Relaxed structures from a DFT study of one Xe atom on free-standing pristine graphene

They can include metastable forms, forms that only their symmetry keeps from distorting, and reference structures, such as a clean host or a free molecule. Many lattices were held, and may come from another functional. Learned potentials proposed many of the starting structures, and made any amorphous part.

A sheet (72 C and 1 Xe atoms), relaxed in r2SCAN+rVV10:
73
Lattice="14.7365 0 0 -7.3683 12.7622 0 0 0 14" pbc="T T F"
C 1.226 0.705 5.17
C 3.683 0.705 5.185
C 6.139 0.705 5.198
C 8.595 0.705 5.201
C 11.051 0.705 5.195
C 13.507 0.705 5.181
C -0.002 1.414 5.18
C 2.454 1.414 5.182
C 4.91 1.415 5.194
C 7.366 1.415 5.201
C 9.823 1.415 5.201
C 12.279 1.414 5.192
C -0.002 2.832 5.191
C 2.455 2.832 5.191
C 4.911 2.832 5.197
C 7.367 2.832 5.202
C 9.823 2.832 5.203
C 12.279 2.832 5.198
C -1.23 3.542 5.198
C 1.226 3.542 5.194
C 3.682 3.542 5.197
C 6.138 3.542 5.201
C 8.595 3.542 5.203
C 11.051 3.542 5.203
C -1.23 4.959 5.202
C 1.226 4.959 5.2
C 3.683 4.959 5.2
C 6.139 4.96 5.201
C 8.595 4.96 5.203
C 11.051 4.959 5.204
C -2.458 5.669 5.204
C -0.002 5.669 5.202
C 2.454 5.669 5.201
C 4.91 5.669 5.2
C 7.366 5.669 5.2
C 9.823 5.669 5.203
C -2.458 7.087 5.203
C -0.002 7.087 5.203
C 2.454 7.087 5.201
C 4.911 7.087 5.198
C 7.367 7.087 5.195
C 9.823 7.087 5.199
C -3.686 7.796 5.198
C -1.23 7.796 5.203
C 1.226 7.796 5.202
C 3.682 7.796 5.198
C 6.138 7.796 5.193
C 8.594 7.796 5.193
C -3.686 9.214 5.192
C -1.23 9.214 5.2
C 1.226 9.214 5.202
C 3.683 9.214 5.195
C 6.139 9.214 5.184
C 8.595 9.214 5.182
C -4.914 9.923 5.181
C -2.458 9.923 5.195
C -0.002 9.923 5.201
C 2.454 9.923 5.199
C 4.91 9.923 5.187
C 7.366 9.923 5.173
C -4.914 11.341 5.171
C -2.458 11.341 5.192
C -0.002 11.341 5.2
C 2.455 11.341 5.198
C 4.911 11.341 5.184
C 7.367 11.341 5.16
C -6.142 12.05 5.159
C -3.686 12.05 5.182
C -1.23 12.05 5.197
C 1.226 12.05 5.201
C 3.682 12.05 5.193
C 6.139 12.05 5.172
Xe -6.719 11.873 8.841

A sheet (72 C and 1 Xe atoms), relaxed in r2SCAN+rVV10:
73
Lattice="14.7365 0 0 -7.3683 12.7622 0 0 0 14" pbc="T T F"
C 1.231 0.723 5.204
C 3.687 0.723 5.21
C 6.143 0.723 5.212
C 8.599 0.723 5.21
C 11.056 0.723 5.204
C 13.512 0.723 5.199
C 0.003 1.432 5.204
C 2.459 1.432 5.209
C 4.915 1.432 5.212
C 7.371 1.432 5.212
C 9.827 1.432 5.209
C 12.283 1.432 5.204
C 0.003 2.85 5.209
C 2.459 2.85 5.211
C 4.915 2.85 5.212
C 7.371 2.85 5.212
C 9.827 2.85 5.211
C 12.284 2.85 5.209
C -1.225 3.559 5.211
C 1.231 3.559 5.211
C 3.687 3.559 5.212
C 6.143 3.559 5.212
C 8.599 3.559 5.212
C 11.055 3.559 5.211
C -1.225 4.977 5.212
C 1.231 4.977 5.212
C 3.687 4.977 5.211
C 6.143 4.977 5.21
C 8.599 4.977 5.211
C 11.055 4.977 5.212
C -2.453 5.686 5.213
C 0.003 5.686 5.212
C 2.459 5.686 5.211
C 4.915 5.686 5.208
C 7.371 5.686 5.208
C 9.827 5.686 5.211
C -2.453 7.104 5.212
C 0.003 7.104 5.212
C 2.459 7.104 5.208
C 4.915 7.104 5.202
C 7.371 7.104 5.203
C 9.827 7.104 5.209
C -3.681 7.813 5.21
C -1.225 7.813 5.212
C 1.231 7.813 5.209
C 3.687 7.813 5.202
C 6.143 7.814 5.196
C 8.599 7.813 5.203
C -3.681 9.231 5.209
C -1.225 9.231 5.212
C 1.231 9.231 5.208
C 3.687 9.231 5.196
C 6.143 9.231 5.185
C 8.599 9.231 5.197
C -4.909 9.94 5.203
C -2.453 9.94 5.211
C 0.003 9.94 5.21
C 2.459 9.94 5.202
C 4.915 9.94 5.186
C 7.371 9.94 5.186
C -4.909 11.358 5.203
C -2.453 11.358 5.211
C 0.003 11.358 5.21
C 2.459 11.358 5.203
C 4.915 11.358 5.188
C 7.371 11.358 5.188
C -6.137 12.067 5.198
C -3.681 12.067 5.208
C -1.225 12.067 5.211
C 1.231 12.067 5.208
C 3.687 12.067 5.198
C 6.143 12.067 5.189
Xe 6.126 10.538 8.815
